Relaxed surfaces of Th2I5Cs (P-1)

Miller indices refer to the conventional cell with roughly a = 7.3 Å, b = 7.7 Å, c = 11.9 Å, alpha = 80.6°, beta = 102.7°, gamma = 90.0°. A slab's termination, or an adsorbate's site, needn't be the most stable one. Unless it was free, the lattice is the bulk crystal's, which may come from another functional.

A (001) slab (2 Cs, 10 I and 4 Th atoms), relaxed in r2SCAN+rVV10 with the first 4 atoms held:
16
Lattice="7.3845 0 0 0.0005 7.7375 0 0 0 24.5076" pbc="T T F"
I 1.536 2.897 12.565
I 1.545 6.769 12.577
I 5.212 0.957 13.021
I 5.207 4.839 13.022
I 4.216 2.898 8.189
I 4.223 6.767 8.188
I 0.497 0.965 8.637
I 0.497 4.831 8.636
Th 3.193 0.96 10.531
Th 3.192 4.836 10.531
Th 6.229 2.899 10.677
Th 6.238 6.766 10.679
Cs 7.04 2.898 16.27
Cs 3.391 6.766 16.324
I 3.345 2.897 16.403
I 7.088 6.766 16.387

A (100) slab (8 Cs, 40 I and 16 Th atoms), relaxed in r2SCAN+rVV10 with the first 20 atoms held:
64
Lattice="7.7375 0 0 3.8612 23.4651 0 0 0 30.7596" pbc="T T F"
Th 4.836 10.324 13.88
Th 8.698 10.322 13.888
Th 6.766 22.056 13.88
Th 10.629 22.055 13.888
I 2.905 7.812 14.339
I 6.76 7.81 14.344
I 4.836 19.544 14.339
I 8.691 19.542 14.344
I 0.966 4.182 15.38
Cs 4.835 4.182 15.38
I 2.896 15.914 15.38
Cs 6.765 15.914 15.38
I 2.909 0.554 16.416
I 6.764 0.552 16.421
I 4.839 12.287 16.416
I 8.695 12.285 16.421
Th 2.901 9.774 16.871
Th 6.764 9.773 16.88
Th 4.832 21.507 16.871
Th 8.695 21.505 16.88
Cs 5.649 4.816 8.087
I 1.78 5.355 8.055
I 6.795 0.649 8.735
I 4.853 12.236 8.683
I 2.924 1.332 9.406
I 8.712 13.021 9.405
I 4.819 8.421 10.847
Th 2.877 10.895 10.782
Th 6.788 10.902 10.796
I 10.654 20.176 10.847
Th 4.875 22.666 10.791
Th 8.689 22.676 10.8
I 8.681 8.413 10.936
I 6.791 20.192 10.894
Cs 1.895 4.664 11.707
I 5.799 4.659 11.724
I 6.088 16.428 11.669
Cs 9.989 16.409 11.716
I 0.941 1.163 13.106
I 4.823 1.162 13.128
I 2.929 12.879 13.093
I 6.785 12.883 13.103
I 6.777 18.935 17.632
I 4.815 7.214 17.657
I 8.67 7.217 17.667
I 10.659 18.934 17.654
Cs 1.611 3.688 19.043
I 5.801 15.437 19.035
I 5.512 3.668 19.091
Cs 9.705 15.433 19.053
I 2.919 11.683 19.824
I 6.781 11.675 19.913
I 4.807 23.386 19.913
I 8.671 23.37 19.865
Th 4.812 9.195 19.963
Th 8.722 9.201 19.978
Th 6.772 20.886 19.96
Th 10.586 20.896 19.969
I 2.888 7.076 21.355
I 8.676 18.765 21.353
I 4.804 19.447 22.024
I 6.747 7.86 22.076
I 9.82 14.742 22.705
Cs 5.95 15.28 22.672

A (100) slab (8 Cs, 40 I and 16 Th atoms), relaxed in r2SCAN+rVV10 with the first 20 atoms held:
64
Lattice="7.7375 0 0 3.8612 23.4651 0 0 0 30.7596" pbc="T T F"
Th 4.836 10.324 13.88
Th 8.698 10.322 13.888
Th 6.766 22.056 13.88
Th 10.629 22.055 13.888
I 2.905 7.812 14.339
I 6.76 7.81 14.344
I 4.836 19.544 14.339
I 8.691 19.542 14.344
I 0.966 4.182 15.38
Cs 4.835 4.182 15.38
I 2.896 15.914 15.38
Cs 6.765 15.914 15.38
I 2.909 0.554 16.416
I 6.764 0.552 16.421
I 4.839 12.287 16.416
I 8.695 12.285 16.421
Th 2.901 9.774 16.871
Th 6.764 9.773 16.88
Th 4.832 21.507 16.871
Th 8.695 21.505 16.88
I 1.768 5.289 8.041
Cs 5.638 4.774 8.078
I 4.826 12.32 8.742
I 6.795 0.685 8.764
I 2.924 1.313 9.389
I 8.689 12.998 9.388
I 4.812 8.42 10.827
Th 2.871 10.897 10.785
Th 6.766 10.907 10.801
I 10.654 20.177 10.83
Th 4.871 22.671 10.794
Th 8.694 22.679 10.802
I 8.672 8.418 10.904
I 6.791 20.199 10.864
Cs 1.882 4.673 11.705
I 5.786 4.664 11.719
I 6.115 16.441 11.666
Cs 10.013 16.411 11.713
I 0.941 1.168 13.106
I 4.823 1.165 13.129
I 2.921 12.884 13.091
I 6.778 12.886 13.107
I 6.777 18.931 17.631
I 4.822 7.21 17.653
I 8.679 7.213 17.668
I 10.659 18.928 17.654
Cs 1.587 3.685 19.047
I 5.814 15.432 19.04
I 5.485 3.655 19.093
Cs 9.718 15.424 19.055
I 2.928 11.679 19.856
I 6.788 11.676 19.933
I 4.807 23.384 19.929
I 8.67 23.363 19.895
Th 4.834 9.189 19.959
Th 8.729 9.2 19.975
Th 6.767 20.882 19.957
Th 10.59 20.891 19.965
I 2.911 7.099 21.372
I 8.676 18.784 21.37
I 6.774 7.777 22.017
I 4.805 19.411 21.996
I 9.832 14.807 22.719
Cs 5.962 15.322 22.682

A (100) slab (12 Cs, 60 I and 24 Th atoms), relaxed in r2SCAN+rVV10 with the first 12 atoms held:
96
Lattice="7.7375 0 0 3.8612 23.4651 0 0 0 37.9494" pbc="T T F"
I 4.831 7.408 18.01
I 8.703 7.417 18.022
I 6.762 19.141 18.01
I 10.634 19.15 18.022
Cs 0.966 3.34 18.975
I 4.835 3.34 18.975
Cs 2.897 15.072 18.975
I 6.765 15.072 18.975
I 2.897 10.995 19.928
I 6.769 11.004 19.939
I 4.828 22.727 19.928
I 8.7 22.737 19.939
Cs 6.176 5.204 8.14
I 2.324 5.701 8.143
I 4.884 12.126 8.621
I 6.725 0.604 8.688
I 2.859 1.481 9.482
I 8.746 13.125 9.467
Th 2.889 10.906 10.783
Th 6.862 10.923 10.806
Th 4.844 22.73 10.804
Th 8.59 22.74 10.814
I 4.871 8.438 10.94
I 10.588 20.248 10.908
I 8.728 8.413 11.007
I 6.726 20.228 10.969
I 5.669 16.423 11.645
I 6.228 4.626 11.731
Cs 9.576 16.43 11.736
Cs 2.326 4.704 11.76
I 0.895 1.22 13.147
I 2.967 12.902 13.106
I 6.838 12.91 13.134
I 4.761 1.222 13.176
Th 4.88 10.35 13.806
Th 8.75 10.34 13.821
Th 6.71 22.112 13.827
Th 10.586 22.114 13.81
I 2.967 7.801 14.417
I 6.822 7.805 14.428
I 4.77 19.558 14.396
I 8.633 19.562 14.401
Cs 5.383 4.326 15.443
I 10.15 16.026 15.421
Cs 6.27 16.061 15.385
I 1.501 4.299 15.458
I 2.884 0.544 16.527
I 6.747 0.545 16.517
I 4.856 12.28 16.499
I 8.72 12.268 16.503
Th 2.915 9.775 16.858
Th 6.794 9.777 16.864
Th 4.821 21.509 16.856
Th 8.661 21.508 16.872
Th 4.807 8.635 21.086
Th 8.685 8.637 21.091
Th 6.801 20.369 21.077
Th 10.641 20.369 21.093
I 2.88 6.144 21.446
I 6.745 6.132 21.45
I 4.854 17.867 21.432
I 8.716 17.868 21.422
I 1.45 2.386 22.528
I 2.361 14.113 22.492
Cs 6.217 14.086 22.507
Cs 5.33 2.351 22.564
I 4.778 10.607 23.522
I 8.633 10.611 23.533
I 6.829 22.315 23.549
I 10.692 22.319 23.553
Th 2.851 8.072 24.129
Th 6.721 8.062 24.143
Th 4.876 19.763 24.14
Th 8.752 19.766 24.122
I 4.762 5.502 24.815
I 8.633 5.51 24.844
I 2.968 17.192 24.802
I 6.839 17.19 24.774
Cs 2.024 1.982 26.214
Cs 9.274 13.708 26.189
I 5.372 13.786 26.218
I 5.931 1.989 26.304
I 2.872 9.999 26.942
I 6.729 9.974 27.009
I 4.874 21.63 27.041
I 8.736 21.649 26.981
Th 4.739 7.489 27.143
Th 6.871 19.138 27.136
Th 10.618 19.147 27.146
Th 8.711 7.506 27.167
I 2.855 5.287 28.482
I 8.741 16.931 28.467
I 6.717 6.286 29.328
I 4.875 17.808 29.261
I 9.276 12.711 29.806
Cs 5.425 13.208 29.809

A (100) slab (12 Cs, 60 I and 24 Th atoms), relaxed in r2SCAN+rVV10 with the first 12 atoms held:
96
Lattice="7.7375 0 0 3.8612 23.4651 0 0 0 37.9494" pbc="T T F"
I 4.831 7.408 18.01
I 8.703 7.417 18.022
I 6.762 19.141 18.01
I 10.634 19.15 18.022
Cs 0.966 3.34 18.975
I 4.835 3.34 18.975
Cs 2.897 15.072 18.975
I 6.765 15.072 18.975
I 2.897 10.995 19.928
I 6.769 11.004 19.939
I 4.828 22.727 19.928
I 8.7 22.737 19.939
Cs 6.187 5.122 8.119
I 2.334 5.625 8.132
I 4.891 12.086 8.607
I 6.718 0.592 8.687
I 2.851 1.42 9.442
I 8.753 13.067 9.43
Th 2.92 10.907 10.803
Th 6.847 10.923 10.825
Th 4.81 22.738 10.829
Th 8.61 22.749 10.838
I 4.879 8.428 10.941
I 10.58 20.244 10.906
I 6.72 20.25 10.917
I 8.737 8.423 10.964
I 5.674 16.434 11.634
I 6.232 4.625 11.722
Cs 9.579 16.412 11.73
Cs 2.33 4.683 11.755
I 2.977 12.908 13.114
I 6.846 12.917 13.14
I 0.887 1.23 13.161
I 4.752 1.234 13.189
Th 4.886 10.335 13.808
Th 8.756 10.334 13.821
Th 6.705 22.106 13.829
Th 10.579 22.103 13.816
I 2.973 7.783 14.404
I 6.832 7.788 14.414
I 4.766 19.542 14.381
I 8.622 19.544 14.383
Cs 5.385 4.33 15.441
I 10.152 16.021 15.423
Cs 6.271 16.061 15.38
I 1.504 4.294 15.463
I 2.881 0.538 16.531
I 6.742 0.534 16.527
I 4.86 12.267 16.507
I 8.724 12.265 16.502
Th 2.912 9.767 16.831
Th 6.805 9.77 16.837
Th 4.82 21.502 16.828
Th 8.654 21.5 16.84
Th 4.795 8.642 21.113
Th 8.688 8.645 21.118
Th 6.808 20.377 21.109
Th 10.641 20.375 21.122
I 2.876 6.147 21.447
I 6.741 6.145 21.442
I 4.858 17.878 21.422
I 8.72 17.874 21.419
I 1.449 2.391 22.526
I 2.359 14.118 22.487
Cs 6.215 14.082 22.509
Cs 5.329 2.351 22.569
I 4.768 10.625 23.535
I 8.628 10.629 23.545
I 6.839 22.333 23.567
I 10.696 22.335 23.568
Th 2.844 8.078 24.128
Th 6.715 8.077 24.141
Th 4.882 19.774 24.134
Th 8.757 19.771 24.121
I 4.754 5.495 24.809
I 8.624 5.504 24.836
I 2.976 17.182 24.789
I 6.848 17.178 24.761
Cs 2.022 2.001 26.22
Cs 9.27 13.729 26.194
I 5.368 13.787 26.227
I 5.926 1.978 26.315
I 2.863 9.989 26.985
I 6.721 9.984 27.009
I 4.881 21.633 27.043
I 8.742 21.627 27.032
Th 4.754 7.489 27.125
Th 8.68 7.505 27.147
Th 6.851 19.128 27.112
Th 10.651 19.139 27.121
I 2.847 5.345 28.519
I 8.749 16.992 28.507
I 6.709 6.326 29.342
I 4.882 17.82 29.262
I 9.267 12.787 29.817
Cs 5.413 13.29 29.83

A (100) slab (4 Cs, 20 I and 8 Th atoms), relaxed in r2SCAN+rVV10 with the first 12 atoms held:
32
Lattice="7.7375 0 0 1.9306 11.7326 0 0 0 29.8065" pbc="T T F"
I 2.909 0.554 12.821
I 6.764 0.552 12.826
Th 2.901 9.774 13.276
Th 6.764 9.773 13.285
I 4.831 7.408 14.416
I 8.703 7.417 14.427
Cs 0.966 3.34 15.38
I 4.835 3.34 15.38
I 2.897 10.995 16.333
I 6.769 11.004 16.344
Th 4.836 8.639 17.475
Th 8.699 8.638 17.483
I 4.86 5.146 8.002
Cs 0.99 4.627 8.098
I 0.965 0.583 8.769
I 4.838 0.829 9.101
Th 4.852 10.343 10.336
Th 8.682 10.346 10.35
I 2.9 7.834 10.651
I 6.766 7.827 10.68
Cs 4.838 4.101 11.64
I 0.969 4.168 11.725
I 2.904 6.109 17.928
I 6.763 6.104 17.923
I 0.972 2.473 19.042
Cs 4.841 2.574 19.044
I 4.836 10.566 20.106
I 8.698 10.562 20.13
Th 2.913 8.04 20.411
Th 6.752 8.033 20.409
I 4.83 5.795 21.625
I 8.704 6.08 21.957

A (10-1) slab (4 Cs, 20 I and 8 Th atoms), relaxed in r2SCAN+rVV10 with the first 10 atoms held:
32
Lattice="7.7375 0 0 1.9311 12.3556 0 0 0 30.566" pbc="T T F"
Th 0.971 3.459 13.242
Th 4.833 3.463 13.25
I 4.839 6.244 15.021
I 8.704 6.23 15.017
Cs 4.835 10.399 15.283
I 8.704 10.399 15.283
I 2.9 2.198 15.545
I 6.772 2.212 15.549
Th 2.906 4.979 17.316
Th 6.768 4.983 17.324
I 4.839 2.937 8.158
I 0.966 3.04 8.187
Th 2.897 2.167 10.535
Th 6.775 2.184 10.546
I 2.909 5.216 11.355
I 6.764 5.225 11.365
I 4.833 9.01 11.761
Cs 8.703 8.833 11.926
I 0.968 0.343 12.292
I 4.836 0.346 12.293
I 2.903 8.081 18.298
I 6.77 8.088 18.311
Cs 8.697 11.915 18.733
I 4.828 11.764 18.852
I 0.972 3.201 19.177
I 4.833 3.206 19.183
Th 0.975 6.23 20.038
Th 4.829 6.24 20.046
I 6.771 0.79 22.216
Cs 2.902 1.158 22.177
I 2.901 5.224 22.368
I 6.773 5.46 22.409

A (12-1) slab (8 Cs, 40 I and 16 Th atoms), relaxed in r2SCAN+rVV10 with the first 30 atoms held:
64
Lattice="12.5056 0 0 4.3658 16.0908 0 0 0 30.9763" pbc="T T F"
Cs 9.033 6.023 13.055
I 11.216 14.069 13.055
I 12.344 1.553 14.269
I 14.542 9.601 14.271
I 13.041 5.702 14.43
I 15.223 13.759 14.422
Th 3.567 6.733 14.511
Th 5.753 14.789 14.509
Cs 8.24 0.989 14.677
I 10.423 9.035 14.677
Th 2.588 3.281 14.846
Th 4.774 11.336 14.844
I 5.624 4.311 14.933
I 7.806 12.368 14.924
I 4.136 0.426 15.086
I 6.305 8.469 15.083
I 9.631 4.001 16.299
Cs 11.813 12.046 16.299
I 2.619 7.576 17.512
I 4.816 15.624 17.515
I 1.132 3.691 17.665
I 3.315 11.725 17.674
Th 4.168 4.721 17.753
Th 6.348 12.757 17.754
Cs 11.021 7.013 17.921
I 13.204 15.058 17.921
Th 3.188 1.269 18.088
Th 5.368 9.304 18.089
I 6.22 2.3 18.168
I 8.404 10.334 18.176
I 9.438 12.926 8.555
Cs 11.409 15.768 9.763
I 15.556 15.692 10.426
I 12.223 3.528 10.547
I 13.352 7.672 10.486
I 14.399 11.566 10.518
Cs 10.514 10.882 11.343
I 8.124 2.854 11.449
I 4.034 2.463 11.486
I 5.138 6.359 11.56
I 6.269 10.528 11.551
I 7.29 14.417 11.6
Th 1.239 0.975 11.693
Th 3.451 9.036 11.702
Th 2.204 5.067 11.759
Th 4.389 13.124 11.755
I 7.116 6.399 18.094
I 9.272 14.441 18.115
I 12.357 10.09 19.498
Cs 10.083 2.044 19.557
Th 5.675 6.925 20.728
Th 7.831 14.992 20.741
Th 4.646 2.884 20.817
Th 6.829 10.919 20.819
I 2.825 5.5 21.006
I 5.004 13.522 20.979
I 1.737 1.554 21.055
I 3.932 9.579 21.062
Cs 13.281 13.305 21.201
I 7.291 4.373 21.807
I 9.366 12.471 21.946
I 6.001 0.279 22.039
I 8.197 8.315 22.036
I 10.52 0.193 22.612

A (12-1) slab (12 Cs, 60 I and 24 Th atoms), relaxed in r2SCAN+rVV10 with the first 30 atoms held:
96
Lattice="12.5056 0 0 4.3658 16.0908 0 0 0 37.4635" pbc="T T F"
I 9.631 4.001 16.299
Cs 11.813 12.046 16.299
I 2.619 7.576 17.512
I 4.816 15.624 17.515
I 1.132 3.691 17.665
I 3.315 11.725 17.674
Th 4.168 4.721 17.753
Th 6.348 12.757 17.754
Cs 11.021 7.013 17.921
I 13.204 15.058 17.921
Th 3.188 1.269 18.088
Th 5.368 9.304 18.089
I 6.22 2.3 18.168
I 8.404 10.334 18.176
I 6.917 6.449 18.33
I 9.085 14.492 18.327
Cs 10.228 1.979 19.543
I 12.411 10.024 19.543
I 3.231 5.557 20.758
I 5.399 13.6 20.756
I 1.73 1.658 20.918
I 3.912 9.715 20.909
Th 4.762 2.689 20.998
Th 6.948 10.745 20.996
I 11.618 4.99 21.164
Cs 13.801 13.036 21.164
Th 5.969 7.292 21.331
Th 8.148 15.327 21.333
I 6.819 0.266 21.42
I 9.001 8.323 21.411
I 9.152 12.757 8.694
Cs 11.339 15.539 9.772
I 15.665 15.884 10.425
I 13.469 7.883 10.476
I 14.52 11.816 10.539
I 12.245 3.805 10.627
Cs 10.625 10.745 11.337
I 8.108 2.636 11.383
I 5.207 6.639 11.585
I 7.386 14.756 11.647
I 4.045 2.646 11.662
I 6.326 10.696 11.699
Th 4.537 13.347 11.746
Th 2.296 5.296 11.779
Th 1.192 1.257 11.872
Th 3.456 9.306 11.864
Cs 9.217 5.706 13.059
I 11.399 13.89 13.072
I 13.153 5.81 14.348
I 15.365 13.861 14.307
I 14.401 9.774 14.44
I 12.188 1.714 14.471
Th 3.717 6.925 14.598
I 10.439 8.909 14.605
Th 5.904 14.989 14.59
Cs 8.254 0.91 14.716
Th 4.861 11.319 14.744
Th 2.649 3.264 14.753
I 5.697 4.403 14.947
I 7.894 12.476 14.959
I 4.343 0.507 15.12
I 6.501 8.535 15.125
I 7.551 4.422 21.442
I 9.75 12.476 21.454
Cs 13.152 7.988 22.708
I 15.288 16.046 22.725
I 3.614 3.449 23.972
I 5.859 11.496 23.977
I 4.461 7.553 24.14
I 6.648 15.633 24.15
Th 5.336 0.7 24.302
Cs 12.223 3.107 24.312
Th 7.495 8.697 24.302
Th 6.451 5.021 24.408
I 14.392 11.103 24.352
Th 8.667 13.115 24.419
I 8.315 2.229 24.524
I 10.466 10.258 24.545
I 9.517 6.149 24.65
I 11.73 14.237 24.645
I 13.485 6.108 26.003
Cs 15.64 14.156 26.018
Th 6.828 2.666 27.145
Th 7.911 6.639 27.234
Th 8.972 10.746 27.153
Th 10.121 14.72 27.237
I 3.968 1.272 27.414
I 6.135 9.294 27.388
I 5.034 5.292 27.456
I 7.229 13.387 27.452
Cs 14.326 9.33 27.626
I 8.352 0.12 28.332
I 9.316 4.088 28.487
I 10.385 8.217 28.451
I 11.463 12.145 28.515
I 3.564 12.208 29.034

A (1-20) slab (8 Cs, 40 I and 16 Th atoms), relaxed in r2SCAN+rVV10 with the first 22 atoms held:
64
Lattice="11.8904 0 0 2.0675 16.5449 0 0 0 29.6648" pbc="T T F"
Th 10.521 1.984 13.04
Th 11.553 10.252 13.05
I 4.689 3.776 13.174
Cs 5.723 12.048 13.174
Th 10.747 5.568 13.307
Th 11.783 13.845 13.297
I 12.768 7.69 14.732
I 13.792 15.973 14.728
Cs 3.858 0.584 14.832
I 0.793 3.526 14.839
I 7.953 5.916 14.839
I 4.892 8.856 14.832
I 1.83 11.796 14.826
I 8.991 14.186 14.826
I 7.881 1.74 14.937
I 8.905 10.023 14.933
Th 9.891 3.868 16.368
Th 10.927 12.145 16.358
Cs 4.061 5.664 16.491
I 5.094 13.937 16.491
Th 10.121 7.46 16.615
Th 11.153 15.728 16.625
I 11.313 10.084 8.02
I 10.158 1.821 8.08
I 10.523 6.104 8.143
I 11.658 14.38 8.138
I 6.153 10.294 9.939
Cs 5.422 1.922 10.072
Th 11.431 3.846 10.192
Th 12.463 12.091 10.196
Th 11.912 8.002 10.293
Th 12.999 16.249 10.321
I 1.955 5.646 11.179
I 1.445 1.551 11.338
I 8.569 4.037 11.423
I 2.435 9.777 11.372
I 9.627 12.305 11.437
I 2.891 13.867 11.413
Cs 5.574 7.141 11.639
I 6.536 15.386 11.611
I 9.229 8.178 11.704
I 10.292 16.44 11.696
I 11.413 1.254 17.976
I 12.478 9.52 17.958
Cs 4.249 10.624 18.022
I 12.064 5.424 18.173
I 7.979 12.009 18.174
I 8.364 16.282 18.16
I 6.919 3.859 18.252
I 7.364 7.936 18.299
I 13.038 13.673 18.264
I 3.21 2.478 18.527
Th 8.702 1.445 19.353
Th 9.791 9.721 19.362
Th 9.228 5.633 19.469
Th 10.122 13.964 19.588
Cs 4.596 15.588 19.721
I 3.737 7.401 19.888
Cs 2.025 4.617 21.355
I 10.16 3.356 21.522
I 11.183 11.609 21.479
I 11.731 15.926 21.531
I 10.591 7.587 21.59
I 7.73 14.277 21.608

A (121) slab (8 Cs, 40 I and 16 Th atoms), relaxed in r2SCAN+rVV10 with the first 22 atoms held:
64
Lattice="13.6519 0 0 -5.2678 14.4112 0 0 0 29.662" pbc="T T F"
Th 3.12 1.307 13.044
Th 7.306 8.504 13.043
I -0.616 6.402 13.172
Cs 3.576 13.607 13.172
Th 5.114 4.299 13.301
Th 9.299 11.496 13.3
I 0.61 0.001 14.725
I 4.79 7.206 14.735
I 7.538 2.871 14.825
Cs 11.762 3.359 14.831
I 2.334 3.846 14.837
I -1.915 10.085 14.834
I 2.302 10.564 14.831
I 6.52 11.043 14.828
I 9.263 6.717 14.937
I -0.186 13.923 14.927
Th 4.759 2.418 16.361
Th 8.957 9.633 16.362
I 10.489 0.316 16.49
Cs 1.029 7.521 16.49
Th 6.753 5.41 16.618
Th -2.701 12.625 16.619
I 1.342 4.554 8.037
I 7.506 8.15 8.044
I 3.507 0.807 8.149
I -3.954 11.84 8.106
I 5.697 4.53 8.183
Cs 7.804 1.233 8.313
I 2.246 12.396 9.786
Cs -1.947 5.327 9.933
Th 3.387 3.339 10.093
Th 7.689 10.511 10.181
Th 5.664 6.917 10.322
Th -3.816 14.156 10.297
I 10.101 2.228 11.105
I 10.104 8.963 11.407
I 4.82 9.806 11.38
I 6.957 13.321 11.42
I 5.85 1.784 11.473
I 0.575 2.561 11.497
I 2.84 6.187 11.504
I 7.947 5.449 11.694
Cs 0.721 9.553 11.654
I -1.564 12.656 11.693
I 2.034 1.241 17.977
I -0.326 4.366 18.047
I 6.195 8.446 17.985
Cs 3.919 11.511 18.016
I -2.325 7.788 18.214
I -0.182 11.298 18.245
I 9.277 4.052 18.297
I 4.012 4.93 18.253
I 8.169 12.158 18.252
Th 8.48 6.97 19.337
I 7.468 0.328 19.367
Th -0.956 14.167 19.381
Th 6.396 3.34 19.482
Th -3.056 10.603 19.462
Cs 12.17 1.343 19.602
I 2.459 8.638 19.706
I 4.239 2.143 21.487
I 8.544 9.286 21.507
I 6.762 5.651 21.625
I -2.956 13.019 21.553

A (-123) slab (8 Cs, 40 I and 16 Th atoms), relaxed in r2SCAN+rVV10 with the first 18 atoms held:
64
Lattice="13.6519 0 0 -1.8023 16.5759 0 0 0 28.311" pbc="T T F"
I 7.198 5.136 12.91
Cs 6.297 13.424 12.91
I 4.247 2.272 13.959
I 3.353 10.563 13.971
Th 1.823 0.197 14.189
I 3.425 6.36 14.22
Th 0.915 8.489 14.181
I 2.536 14.64 14.215
Cs 8.471 1.985 14.352
I 7.57 10.273 14.352
Th 1.468 3.773 14.516
I 12.605 5.906 14.49
Th 0.573 12.057 14.524
I 11.715 14.186 14.485
I 12.695 1.698 14.746
I 11.787 9.983 14.734
Cs 8.844 7.122 15.795
I 7.942 15.409 15.795
I 0.532 2.052 8.107
I 0.066 6.199 8.057
I -0.381 10.319 8.117
I 8.287 13.965 8.138
I -0.836 14.5 8.052
I 9.554 1.599 8.239
I 9.074 5.655 8.33
I 8.677 9.847 8.307
Th 11.694 3.882 8.924
Th 11.201 7.997 8.898
Th 10.786 12.156 8.922
Cs 3.318 14.508 8.864
Th 10.286 16.332 8.863
I 4.979 11.533 9.893
Cs 6.104 3.314 10.015
I 2.627 0.173 11.054
I 1.75 8.437 11.061
I 6.881 0.032 11.301
I 2.064 4.232 11.265
I 1.068 12.526 11.302
Th -1.544 14.519 11.339
Th -0.593 6.196 11.36
Th -0.182 1.827 11.486
Cs 6.15 8.469 11.512
Th -1.075 10.073 11.503
I 10.224 7.832 11.827
I 9.9 12.061 11.84
I 9.294 16.141 11.785
I 10.799 3.749 11.85
Th 3.255 1.994 16.939
Th 2.346 10.285 16.947
I 9.964 3.829 17.126
Th 2.708 6.016 17.101
Th 1.723 14.327 17.086
I 5.671 0.058 17.638
I 0.272 7.97 17.605
I 4.787 8.354 17.64
Cs 8.772 12.161 17.601
I -0.701 16.329 17.56
I 0.671 3.706 17.756
I 5.243 4.315 17.843
I -0.235 11.972 17.759
I 4.296 12.643 17.812
I 10.351 9.033 18.476
Cs 10.841 0.679 18.846
I 10.74 14.239 19.938

A (101) slab (4 Cs, 20 I and 8 Th atoms), relaxed in r2SCAN+rVV10 with the first 14 atoms held:
32
Lattice="7.7375 0 0 1.9301 15.222 0 0 0 26.6665" pbc="T T F"
I 0.965 6.775 12.047
I 4.831 6.772 12.032
Th 2.901 9.395 12.146
Th 6.763 9.39 12.153
I 4.839 11.825 12.932
I 8.694 11.821 12.935
I 0.966 0.29 13.732
Cs 4.835 0.29 13.732
I 2.905 3.981 14.528
I 6.76 3.977 14.532
Th 0.961 6.407 15.317
Th 4.836 6.412 15.31
I 2.897 9.027 15.417
I 6.769 9.03 15.431
I 0.958 5.219 8.09
Cs 4.826 5.294 8.225
I 2.899 8.944 8.903
I 6.766 8.935 8.91
I 2.897 13.793 9.474
Th 4.845 11.305 9.842
Th 8.689 11.303 9.841
I 6.77 13.827 9.774
Cs 0.962 2.615 10.794
I 4.83 2.753 10.871
I 6.764 13.012 16.573
Cs 2.895 13.175 16.56
Th 2.914 4.503 17.621
Th 6.752 4.5 17.623
I 4.831 1.976 17.68
I 0.964 2.012 17.985
I 4.833 6.879 18.542
I 0.964 6.866 18.553

A (-121) slab (8 Cs, 40 I and 16 Th atoms), relaxed in r2SCAN+rVV10 with the first 26 atoms held:
64
Lattice="12.5056 0 0 -6.7555 15.2437 0 0 0 29.3812" pbc="T T F"
I 9.662 0.699 12.345
I 8.369 4.712 12.308
I 6.285 8.319 12.331
I 5.006 12.331 12.309
Th 0.193 0.084 13.176
Th -3.188 7.71 13.166
I 5.655 1.699 13.326
Cs 2.278 9.321 13.326
Th -1.387 3.314 13.476
Th -4.762 10.932 13.485
I 1.649 2.7 14.307
I -0.451 6.311 14.343
I -1.73 10.323 14.321
I -3.814 13.93 14.343
I 3.668 6.36 15.038
Cs 0.29 13.982 15.038
I 7.786 6.408 15.733
I 4.394 14.034 15.732
I 9.065 2.397 15.755
I 5.687 10.02 15.769
Th -0.408 1.787 16.59
Th -3.783 9.405 16.6
Cs 5.058 3.398 16.75
I 1.68 11.02 16.75
Th -1.982 5.01 16.909
Th -5.363 12.636 16.9
I 4.753 3.079 8.305
I 7.918 6.909 8.481
I 6.097 10.789 8.531
Cs 2.235 11.093 8.519
I 4.429 14.454 8.538
I 9.475 3.168 8.586
I -2.641 12.339 9.729
I 2.957 7.921 9.934
Cs 6.58 0.465 9.955
Th -4.05 9.492 10.241
Th -5.593 13.379 10.236
Th -0.687 1.826 10.284
Th -2.245 5.778 10.253
I 2.345 0.989 10.827
I 0.662 4.645 10.849
I -1.03 8.652 10.782
Cs 4.485 4.859 11.502
I 0.929 12.433 11.638
I 2.56 0.489 17.576
I -0.806 8.108 17.599
I 1.048 4.38 17.824
I -2.33 12.027 17.771
I 6.412 0.328 18.371
Cs 3.007 7.821 18.367
I 8.419 4.189 19.336
I 6.765 8.088 19.279
I 5.06 11.821 19.386
I 10.156 0.395 19.452
Th -2.755 7.055 19.698
Th -6.088 14.723 19.716
Th -1.06 3.29 19.829
Th -4.397 10.9 19.809
Cs 0.756 12.57 19.992
I 4.369 4.925 20.091
I -1.851 9.701 21.342
I 1.355 2.009 21.447
I -0.476 5.898 21.553
I -3.851 13.486 21.589

A (1-20) slab (8 Cs, 40 I and 16 Th atoms), relaxed in r2SCAN+rVV10 with the first 22 atoms held:
64
Lattice="11.8904 0 0 2.0675 16.5449 0 0 0 29.6648" pbc="T T F"
Th 11.147 0.092 13.05
Th 12.183 8.369 13.04
Cs 5.317 1.888 13.174
I 6.351 10.16 13.174
Th 11.377 3.684 13.297
Th 12.409 11.952 13.307
I 1.496 5.812 14.728
I 2.54 14.074 14.732
I 1.425 1.636 14.826
I 8.585 4.026 14.826
Cs 5.52 6.968 14.832
I 2.454 9.911 14.839
I 9.615 12.301 14.839
I 6.554 15.241 14.832
I 9.543 8.124 14.937
I 10.567 16.407 14.933
Th 10.521 1.984 16.358
Th 11.553 10.252 16.368
I 4.689 3.776 16.491
Cs 5.723 12.048 16.491
Th 10.747 5.568 16.625
Th 11.783 13.845 16.615
I 13.064 16.459 7.986
I 11.294 4.19 8.127
I 11.618 8.173 8.134
I 3.724 9.848 8.092
I 12.178 12.499 8.209
Cs 6.828 8.344 9.918
I 5.765 0.122 9.986
Th 1.328 10.121 10.074
Th 12.066 1.921 10.189
Th 12.585 6.114 10.307
Th 13.569 14.397 10.301
I 9.231 2.147 11.429
I 2.468 3.708 11.425
I 10.302 10.42 11.407
I 4.101 16.162 11.384
I 3.082 7.83 11.523
I 3.441 12.088 11.527
Cs 7.206 13.465 11.583
I 6.159 5.207 11.659
I 9.884 6.286 11.693
I 10.894 14.571 11.72
Cs 3.786 0.439 17.964
I 1.179 7.641 17.991
I 2.174 15.923 17.995
I 8.552 10.242 18.225
I 1.824 11.814 18.183
I 0.757 3.512 18.279
I 7.907 6.039 18.309
I 8.991 14.33 18.257
I 4.873 8.888 18.762
Th 10.335 7.864 19.326
Th 11.343 16.146 19.387
I 7.062 1.95 19.513
Th 9.744 3.701 19.489
Th 10.858 12.022 19.452
Cs 3.979 5.461 19.6
I 5.398 13.828 19.913
Cs 3.577 11.16 21.427
I 10.81 1.461 21.489
I 11.796 9.727 21.514
I 12.268 13.995 21.548
I 11.072 5.735 21.575
